Relaxed structures: amorphous Sr57Si43 oxide

A learned potential made each cell by melting and quenching, and set its density. DFT then relaxed only the atoms.

A cell of the glass (O47Si14Sr19), relaxed in r2SCAN:
80
Lattice="10.7497 0 0 0 10.7497 0 0 0 10.7497" pbc="T T T"
Sr 7.515 5.798 0.11
Si 2.962 6.535 0.128
O 8.8 3.619 0.163
Sr 1.221 10.552 0.249
Sr 6.606 2.17 0.31
O 2.318 8.042 0.332
O 1.816 5.399 0.366
O 4.727 3.873 0.602
O 7.019 8.3 0.91
O 10.579 1.741 0.995
Sr 0.147 7.312 1.239
Si 9.495 2.857 1.43
O 4.058 6.384 1.413
Sr 4.466 9.038 1.358
Sr 2.185 2.865 1.591
Si 4.663 4.862 1.892
Sr 8.725 10.498 2.128
O 2.755 10.715 2.122
O 8.286 2.224 2.308
O 10.414 3.962 2.333
O 8.804 6.092 2.319
O 6.131 5.174 2.49
O 6.12 10.424 2.507
O 0.369 9.806 2.916
O 3.589 4.354 3.007
Si 9.885 5.283 3.19
O 5.193 2.049 3.369
Sr 6.943 7.429 3.399
Si 1.743 10.57 3.395
O 0.295 6.339 3.535
Si 5.742 0.6 3.743
Sr 2.652 6.327 4.007
O 4.544 8.104 4.025
O 1.578 1.297 4.067
Sr 6.938 3.462 4.131
O 8.264 9.235 4.39
O 9.25 4.553 4.557
O 2.357 9.493 4.578
O 7.11 0.86 4.68
O 4.681 10.697 4.857
Si 3.945 9.219 5.036
Sr 3.525 2.734 5.115
Sr 10.52 8.504 5.318
O 1.651 4.346 5.444
Si 7.972 10.417 5.477
Sr 10.748 2.327 5.586
O 9.415 0.289 5.908
O 7.972 6.471 5.873
Si 8.853 5.165 6.078
O 1.534 6.922 6.139
O 5.511 3.746 6.314
Si 1.203 5.4 6.593
O 4.111 8.83 6.598
O 8.092 3.85 6.727
O 10.281 5.233 6.849
O 7.168 9.975 6.814
O 3.132 1.967 7.436
Si 6.587 3.787 7.542
Sr 6.263 7.552 7.509
Sr 5.051 0.284 7.722
O 10.291 8.524 7.928
O 0.424 1.836 7.988
O 1.819 5.085 8.028
Sr 2.283 8.157 8.208
Sr 9.222 0.185 8.361
Si 1.969 1.485 8.48
O 6.431 2.454 8.487
O 6.461 5.133 8.458
O 2.167 10.627 8.756
Sr 3.87 4.11 8.917
O 7.941 8.351 9.202
Si 9.609 8.063 9.316
Sr 0.146 4.212 9.479
O 3.773 6.53 9.495
O 5.548 9.387 9.661
O 2.189 2.303 9.907
O 9.762 6.546 9.863
Si 7.024 9.244 10.321
O 10.1 9.103 10.49
O 7.69 10.719 10.507

A cell of the glass (O47Si14Sr19), relaxed in r2SCAN:
80
Lattice="10.7497 0 0 0 10.7497 0 0 0 10.7497" pbc="T T T"
Sr 0.268 7.054 0.055
O 10.697 1.61 0.168
O 8.52 8.75 0.219
O 1.509 9.76 0.283
O 3.574 3.879 0.551
Sr 6.073 5.06 0.742
Sr 6.595 1.215 0.798
Sr 9.254 4.201 0.906
O 2.365 6.287 0.896
Si 8.797 8.226 1.705
Si 10.607 1.68 1.781
Si 1.034 9.694 1.801
O 5.429 9.871 1.759
O 8.992 6.62 1.853
O 3.096 1.794 2.017
Si 3.856 3.211 2.047
O 5.462 7.231 2.012
O 5.457 3.032 2.123
O 10.341 8.857 2.097
O 9.01 1.493 2.276
O 0.309 3.11 2.338
O 0.655 0.413 2.489
Si 5.959 8.631 2.658
O 7.663 8.729 2.828
O 2.137 9.074 2.798
O 8.116 3.785 3.228
O 3.439 4.24 3.235
Sr 3.195 6.723 3.202
Sr 3.84 0.043 3.527
Si 8.449 2.267 3.666
O 0.711 6.81 4.223
O 5.368 8.872 4.182
O 7.218 1.436 4.275
Sr 1.573 3.182 4.347
Sr 9.168 5.676 4.386
Sr 5.799 3.639 4.553
Sr 0.382 9.224 4.626
O 9.685 2.304 4.8
O 4.04 1.849 5.246
Sr 7.278 9.923 5.38
O 5.478 5.974 5.741
Si 1.245 6.423 5.705
O 2.634 10.027 5.703
O 2.845 6.419 5.784
O 0.931 1.304 5.947
O 9.485 10.596 5.889
O 7.713 4.568 6.013
Si 9.995 1.35 6.112
O 0.586 4.985 6.061
O 7.835 7.25 6.224
Si 6.915 5.911 6.504
Sr 4.344 8.275 6.48
O 0.71 7.737 6.612
Si 1.976 0.303 6.732
Si 4.415 1.652 6.797
O 5.379 0.315 7.089
O 5.069 2.972 7.405
O 9.657 2.008 7.537
O 2.972 1.279 7.592
Sr 4.103 5.192 7.701
O 1.071 10.213 7.797
Si 1.087 8.532 8.025
O 6.594 5.693 8.099
Sr 7.392 3.168 8.24
Sr 0.085 4.156 8.248
O 2.544 8.094 8.507
O 5.826 8.917 8.491
Si 5.826 10.53 8.679
Sr 8.161 7.396 8.835
O 10.511 8.392 8.908
O 7.261 0.452 9.014
O 2.103 4.766 9.35
Sr 9.655 10.695 9.407
O 9.604 5.503 9.659
O 4.718 0.242 9.778
O 4.375 5.988 10.011
Sr 2.568 1.295 10.391
Sr 4.093 8.476 10.531
O 7.37 3.301 10.589
Si 3.027 5.277 10.576

A cell of the glass (O46Si14Sr18), relaxed in r2SCAN:
78
Lattice="10.647 0 0 0 10.647 0 0 0 10.647" pbc="T T T"
O 1.262 6.834 0.117
O 9.733 9.169 0.331
O 2.454 9.155 0.455
O 5.896 1.671 0.601
Si 10.272 2.945 0.645
O 7.219 6.22 0.765
O 3.199 2.115 0.933
O 4.946 4.14 0.972
Sr 2.508 4.842 0.961
Si 4.711 2.528 1.317
O 0.362 1.743 1.417
O 9.827 4.273 1.446
Sr 7.425 3.525 1.523
Sr 8.655 0.329 1.576
Sr 4.188 8.425 1.997
Si 7.596 6.586 2.309
O 9.126 7.049 2.414
Sr 0.61 8.397 2.418
O 3.194 6.444 2.844
O 6.487 7.703 2.94
O 6.682 10.352 2.914
O 4.877 2.526 2.959
Sr 2.106 1.801 3.194
O 7.359 5.28 3.239
O 1.792 4.318 3.361
O 8.513 2.353 3.533
O 9.765 9.99 3.486
O 2.671 9.567 3.61
Sr 5.049 4.895 3.804
Sr 9.825 5.018 3.807
Si 6.559 9.08 3.829
Si 2.234 5.779 4.001
O 0.911 6.672 4.293
O 5.117 9.19 4.629
Sr 6.059 1.434 4.735
O 0.298 1.93 4.889
Si 9.354 2.053 4.862
Si 3.58 9.81 4.908
O 7.724 8.988 4.98
Si 9.207 9.819 4.953
O 3.591 0.737 5.277
O 3.121 5.536 5.329
O 8.719 0.675 5.577
O 5.448 3.54 5.781
O 8.917 3.26 5.969
O 10.139 9.148 6.044
O 9.132 5.926 6.294
O 3.038 8.99 6.264
Sr 3 3.592 6.638
Sr 1.206 0.268 6.673
Sr 0.765 7.103 6.804
Si 8.73 4.555 6.968
Si 5.982 3.415 7.303
Sr 7.628 8.046 7.27
O 6.6 1.933 7.524
O 7.189 4.583 7.565
Si 3.642 9.054 7.845
O 0.934 2.363 7.887
O 1.477 4.98 7.976
O 5.188 8.637 7.997
Sr 8.934 1.529 8.226
O 4.794 3.794 8.316
O 9.615 4.17 8.314
O 3.362 10.564 8.368
Si 0.585 3.797 8.532
O 2.534 8.054 8.604
O 9.552 7.856 8.667
O 10.596 10.401 8.754
O 8.014 9.974 9.005
Sr 5.701 0.399 9.178
Si 9.518 9.338 9.379
Sr 5.504 5.615 9.766
Sr 1.765 0.682 10.189
O 0.706 3.583 10.163
Si 2.476 7.762 10.256
O 8.955 2.305 10.578
Sr 9.616 6.401 10.613
O 3.845 6.972 10.642

A cell of the glass (O47Si14Sr19), relaxed in r2SCAN:
80
Lattice="10.7497 0 0 0 10.7497 0 0 0 10.7497" pbc="T T T"
Si 5.615 0.552 0.027
Si 0.169 5.604 0.271
O 1.552 6.388 0.252
Si 6.697 4.801 0.503
O 9.819 6.869 0.499
O 7.295 6.404 0.561
Si 3.371 9.158 0.67
O 4.45 10.417 0.781
O 6.953 0.429 1.046
O 2.044 3.074 1.035
O 8.195 8.812 1.044
O 1.949 9.911 1.003
Si 8.475 7.21 1.391
O 10.374 2.116 1.682
O 0.054 4.745 1.671
O 3.766 8.057 1.763
Si 0.745 3.253 1.951
O 6.752 4.259 2.015
Si 7.44 9.928 2.042
Sr 4.396 3.206 2.263
Sr 2.051 6.454 2.727
Sr 5.654 6.808 2.707
Sr 0.221 10.478 2.703
Sr 8.087 2.291 2.898
O 8.428 6.906 2.944
O 6.265 9.287 2.921
O 8.544 10.553 3.033
O 3.991 5.281 3.333
O 1.148 3.388 3.541
O 3.1 1.593 3.723
O 1.525 8.722 3.713
Sr 3.928 10.074 3.799
O 6.033 2.201 4.182
Si 1.765 2.13 4.415
O 0.697 0.982 4.669
Sr 8.186 5.357 4.989
O 8.869 2.979 5.068
Sr 7.549 9.368 5.107
O 1.979 6.658 5.248
O 6.179 6.975 5.193
Si 1.691 8.249 5.255
Sr 3.873 5.295 5.632
Si 5.817 1.677 5.669
O 5.568 0.079 5.762
O 2.058 2.871 5.907
O 2.73 9.273 5.961
O 0.221 8.497 6.065
O 8.883 0.434 6.369
Si 8.668 2.068 6.391
O 4.603 2.549 6.43
O 7.017 2.164 6.742
O 9.732 6.165 6.681
Si 6.098 6.944 6.844
Sr 0.599 0.163 6.946
Si 3.128 2.528 7.133
Sr 0.572 4.466 7.345
O 6.727 5.478 7.261
Si 10.608 7.415 7.263
O 4.566 7.001 7.37
O 6.91 8.25 7.407
O 9.551 2.692 7.609
Sr 4.427 9.545 7.712
O 2.795 1.16 7.883
O 3.092 3.878 8.031
O 1.155 6.881 8.061
O 9.688 8.212 8.343
Sr 8.227 10.068 8.576
Sr 5.75 3.369 8.705
Sr 8.382 6.106 8.887
O 6.037 0.021 9.327
O 10.717 0.281 9.405
Sr 3.369 6.202 9.396
O 10.497 4.742 9.734
O 3.28 8.703 9.86
Sr 9.588 2.426 10.025
Sr 0.691 8.655 9.995
O 7.631 3.995 10.19
Sr 2.345 1.204 10.341
O 5.226 5.001 10.617
O 5.002 2.03 10.728

A cell of the glass (O46Si14Sr18), relaxed in r2SCAN:
78
Lattice="10.647 0 0 0 10.647 0 0 0 10.647" pbc="T T T"
O 10.216 0.007 0.001
Si 3.565 8.213 0.059
Si 3.592 2.789 0.168
Sr 7.268 7.823 0.221
O 7.354 0.153 0.268
O 4.535 1.481 0.322
Sr 0.371 2.424 0.414
O 2.569 9.349 0.601
Si 8.84 0.059 0.905
Sr 6.937 2.529 0.956
Si 9.99 5.965 1.091
O 0.352 7.195 1.244
O 4.819 8.178 1.211
O 0.011 4.568 1.44
O 2.815 3.208 1.522
O 8.831 9.282 1.714
O 9.032 1.439 1.781
Sr 2.241 5.594 1.91
O 8.628 6.211 1.989
Sr 4.245 0.033 2.201
Sr 0.685 9.416 2.155
O 6.251 6.509 2.493
Si 5.051 7.616 2.778
O 7.401 4.026 2.985
Si 7.53 5.655 3.068
O 5.643 2.051 3.208
O 1.358 1.228 3.368
O 3.782 6.871 3.357
O 5.668 8.902 3.56
O 2.515 9.543 3.762
Sr 9.724 2.281 3.944
Sr 8.163 8.608 3.87
Sr 3.336 3.223 4.076
Si 6.425 3.155 4.126
Si 2.136 0.303 4.446
O 1.624 5 4.393
O 7.89 6.174 4.524
O 9.267 0.007 4.805
O 5.459 4.251 4.781
O 10.578 8.376 4.879
O 3.471 0.998 5.033
O 7.411 2.383 5.133
Sr 2.29 7.451 5.199
Sr 5.915 0.132 5.468
Si 10.356 9.807 5.617
O 1.111 0.031 5.749
O 10.275 3.836 5.846
Si 1.134 4.472 5.877
Sr 5.989 6.259 6.279
Sr 9.494 6.422 6.313
O 7.567 8.428 6.307
O 2.251 3.447 6.472
O 1.13 5.834 6.833
O 4.023 7.618 6.932
O 9.869 9.512 7.167
Sr 8.412 2.599 7.341
O 4.445 10.277 7.342
O 7.536 0.184 7.445
Sr 2.516 1.228 7.484
Si 8.204 9.354 7.488
O 8.238 5.159 7.866
Si 3.739 8.899 7.87
O 5.17 5.084 8.137
O 2.172 9.189 8.098
Sr 2.824 5.178 8.502
O 6.373 2.755 8.894
O 8.249 8.598 8.904
Sr 5.833 0.367 9.183
Si 5.797 4.205 9.288
Si 8.535 4.861 9.413
O 4.475 8.7 9.396
Sr 0.287 8.645 9.478
O 2.519 2.693 9.58
O 9.206 3.425 9.656
O 7.031 4.961 10.166
O 9.389 6.074 10.174
O 2.916 6.779 10.428
O 4.646 4.041 10.47

A cell of the glass (O47Si14Sr19), relaxed in r2SCAN:
80
Lattice="10.7497 0 0 0 10.7497 0 0 0 10.7497" pbc="T T T"
O 10.745 7.809 0.029
Sr 4.041 2.053 0.394
O 7.982 1.518 0.58
Sr 3.795 8.833 0.559
Si 7.425 3.009 0.838
O 5.972 9.868 0.791
O 3.542 5.962 1.081
O 10.712 2.973 1.358
O 5.919 3.201 1.449
O 7.56 7.733 1.403
O 0.047 10.035 1.533
O 9.905 5.576 1.744
O 2.428 0.779 1.853
Sr 5.892 5.871 1.859
Sr 1.356 6.616 1.881
Si 6.587 8.941 1.981
O 8.271 3.504 2.23
Si 9.867 4.042 2.252
Si 1.435 10.385 2.438
O 5.245 8.161 2.545
O 2.204 8.954 2.509
Sr 9.125 0.815 2.649
O 7.506 9.703 3.124
Sr 1.616 2.629 3.404
Sr 9.236 7.73 3.387
O 0.682 0.22 3.76
O 10.321 3.821 3.794
Sr 6.796 3.076 4.144
O 7.745 6.098 4.14
O 0.687 6.69 4.294
Sr 3.847 8.912 4.398
O 2.808 5.096 4.592
O 5.48 5.329 4.66
O 4.669 0.436 4.938
O 4.41 3.048 4.894
O 8.503 1.341 5.058
Si 6.607 6.472 5.205
Si 4.178 4.63 5.365
Si 1.795 6.242 5.381
O 5.832 7.858 5.416
Si 3.881 1.623 5.636
O 2.286 1.811 5.632
Sr 7.039 10.078 5.758
Sr 9.621 4.937 5.88
O 2.722 7.423 5.973
O 8.758 8.265 6.081
Sr 0.313 0.453 6.181
O 7.507 3.317 6.456
Si 8.552 2.07 6.563
O 1.139 5.434 6.634
O 7.209 6.156 6.728
O 10.046 2.665 6.919
O 4.213 4.802 6.935
O 4.278 1.761 7.235
Si 8.297 7.374 7.357
O 8.234 0.919 7.646
O 1.715 9.863 7.604
Sr 2.154 3.502 7.775
Sr 4.972 7.489 7.822
O 5.473 10.095 7.77
O 9.506 6.507 7.998
Sr 1.087 7.508 8.15
Si 4.831 0.678 8.357
Sr 6.09 3.915 8.463
O 7.423 8.071 8.51
O 1.295 1.435 8.879
Si 1.961 10.73 8.924
O 3.56 0.193 9.32
O 5.688 1.59 9.356
O 3.063 6.898 9.425
Sr 7.384 10.337 9.616
Sr 9.821 2.023 9.706
O 3.421 4.14 9.819
O 5.428 5.92 9.948
O 9.781 10.236 9.868
Si 3.824 5.675 10.233
O 1.595 9.756 10.212
O 7.836 3.985 10.359
Sr 8.66 6.466 10.392
Si 0.057 9.412 10.744
